Relaxed structures from a DFT study of a free-standing (110) film of 2 cation layers cut from tetragonal (P42/nmc) Hf0.5Zr0.5O2; indexed on a 3.6 × 3.6 × 5.2 Å cell, Hf and Zr in alternate planes, bare

They can include metastable forms, forms that only their symmetry keeps from distorting, and reference structures, such as a clean host or a free molecule. Many lattices were held, and may come from another functional. Learned potentials proposed many of the starting structures, and made any amorphous part.

A film (2 Hf, 8 O and 2 Zr atoms), relaxed in r2SCAN+rVV10:
12
Lattice="5.0625 0 0 0 5.1806 0 0 0 18.5" pbc="T T F"
O 0.964 1.599 7.003
O 3.542 4.176 7.001
Zr 2.211 0.319 7.85
Hf 4.751 2.915 7.899
O 3.635 1.453 8.706
O 1.141 4.025 8.708
O 1.379 1.135 9.791
O 3.948 3.705 9.794
Hf 2.831 2.243 10.601
Zr 0.309 4.841 10.649
O 4.04 0.981 11.499
O 1.556 3.56 11.496

A film (2 Hf, 8 O and 2 Zr atoms), relaxed in r2SCAN+rVV10 with its symmetry held:
12
Lattice="5.0625 0 0 0 5.1806 0 0 0 18.6" pbc="T T F"
O 3.749 1.495 6.989
O 1.314 3.685 6.989
Zr 2.531 0 7.981
Hf 0 2.59 8.037
O 3.797 0.875 9.3
O 1.266 1.553 9.3
O 3.797 3.627 9.3
O 1.266 4.306 9.3
Zr 0 0 10.619
Hf 2.531 2.59 10.563
O 3.845 1.495 11.611
O 1.218 3.685 11.611

A film (2 Hf, 8 O and 2 Zr atoms), relaxed in r2SCAN+rVV10:
12
Lattice="5.0625 0 0 0 5.1806 0 0 0 18.6" pbc="T T F"
O 1.805 3.327 7.007
O 3.919 1.186 7.314
Hf 0.164 2.674 7.947
Zr 2.604 4.96 8.043
O 0.608 4.673 8.648
O 3.577 3.357 9.118
O 1.022 1.816 9.497
O 3.13 0.507 9.905
Zr 0.058 0.19 10.528
Hf 2.69 2.479 10.645
O 1.383 3.982 11.259
O 4.315 1.802 11.593
